Relaxed structures: Pbam Pb3O4(110) on P63/mmc MoSe2(0001)

1 cell of Pb3O4(110) on 4 of MoSe2(0001), with [001] along [11-20]; the film is strained by −3.8% and −4.5% in the plane and +3.7% along its normal. The learned potential PET-MAD placed the film on the substrate, for up to three pairs of terminations. DFT then relaxed up to 6 Å on each side of the interface, with the rest of the substrate held and the rest of the film rigid, and the same atoms of each slab alone.

The strained slab of Pbam Pb3O4(110) alone (32 O and 24 Pb atoms), relaxed in r2SCAN+rVV10:
56
Lattice="3.31 0 0 0 11.466 0 0 0 34.56" pbc="T T F"
O 1.64 0.281 6.64
Pb 3.294 7.464 6.744
Pb 3.295 1.805 6.856
O 3.294 5.118 7.167
O 3.294 9.367 8.148
O 1.639 7.165 8.264
Pb 1.64 10.738 8.508
Pb 1.639 5.012 8.567
O 1.639 2.89 8.833
O 3.295 0.638 8.935
O 3.294 4.954 10.05
Pb 3.294 8.235 10.339
Pb 3.295 2.557 10.436
O 1.639 9.819 10.484
O 1.636 3.853 12.397
Pb 3.294 11.116 12.506
Pb 3.292 5.44 12.579
O 3.289 8.71 12.899
O 3.293 1.582 13.979
O 1.636 10.765 14.102
Pb 1.637 2.927 14.373
Pb 1.634 8.661 14.369
O 1.633 6.554 14.642
O 3.291 4.271 14.767
O 3.289 8.605 15.842
Pb 3.291 0.418 16.171
Pb 3.287 6.214 16.236
O 1.636 2.002 16.35
O 1.636 7.543 18.212
Pb 3.294 3.34 18.321
Pb 3.292 9.13 18.394
O 3.289 0.934 18.713
O 3.293 5.272 19.793
O 1.636 2.989 19.917
Pb 1.634 0.885 20.184
Pb 1.637 6.617 20.187
O 1.633 10.244 20.457
O 3.291 7.961 20.582
O 3.289 0.829 21.657
Pb 3.291 4.108 21.986
Pb 3.287 9.903 22.051
O 1.636 5.692 22.165
Pb 3.298 7.016 24.126
O 1.641 11.182 24.067
Pb 3.296 1.308 24.197
O 3.293 4.596 24.503
O 3.297 8.913 25.62
O 1.639 6.657 25.724
Pb 1.639 4.532 25.984
Pb 1.642 10.27 26.054
O 1.639 2.376 26.283
O 3.296 0.172 26.415
O 3.294 4.428 27.384
Pb 3.297 7.73 27.722
Pb 3.292 2.072 27.806
O 1.643 9.248 27.922
